Relaxed structures: R3m Sb2TeSe2(0001) on Fm-3m HfO2(111)

3 cells of Sb2TeSe2(0001) on 4 of HfO2(111), with [1-100] along [10-1]; the film is strained by +0.0% and +0.0% in the plane and +0.3% along its normal. The learned potential PET-MAD placed the film on the substrate, for up to three pairs of terminations. DFT then relaxed up to 6 Å on each side of the interface, with the rest of the substrate held and the rest of the film rigid, and the same atoms of each slab alone.

The strained slab of R3m Sb2TeSe2(0001) alone (18 Sb, 18 Se and 9 Te atoms), relaxed in r2SCAN+rVV10:
45
Lattice="7.1247 0 0 -3.5624 6.1702 0 0 0 40.32" pbc="T T F"
Te 3.781 1.809 6.734
Te 0.22 3.865 6.734
Te -3.343 5.923 6.734
Sb -0.968 1.81 8.501
Sb 2.595 3.867 8.501
Sb -0.967 5.923 8.501
Se 1.407 1.809 10.332
Se -2.155 3.866 10.333
Se 1.407 5.922 10.333
Sb 3.786 1.808 12.167
Sb 0.223 3.865 12.167
Sb -3.339 5.921 12.167
Se -0.967 1.809 13.676
Se 2.595 3.865 13.676
Se -0.967 5.922 13.676
Te 1.411 1.807 16.685
Te -2.152 3.863 16.685
Te 1.411 5.92 16.685
Sb 3.784 1.805 18.454
Sb 0.222 3.862 18.454
Sb -3.341 5.919 18.454
Se -0.965 1.807 20.305
Se 2.597 3.864 20.305
Se -0.965 5.92 20.305
Sb 1.411 1.808 22.116
Sb -2.151 3.865 22.116
Sb 1.411 5.921 22.116
Se 3.783 1.809 23.624
Se 0.22 3.865 23.624
Se -3.342 5.922 23.624
Te -0.964 1.807 26.633
Te 2.598 3.863 26.633
Te -0.964 5.92 26.633
Sb 1.409 1.805 28.402
Sb -2.153 3.862 28.402
Sb 1.409 5.919 28.402
Se 3.79 1.809 30.25
Se 0.228 3.866 30.25
Se -3.334 5.923 30.25
Sb -0.961 1.806 32.082
Sb 2.602 3.862 32.082
Sb -0.961 5.919 32.082
Se 1.414 1.808 33.578
Se -2.149 3.864 33.578
Se 1.414 5.921 33.578
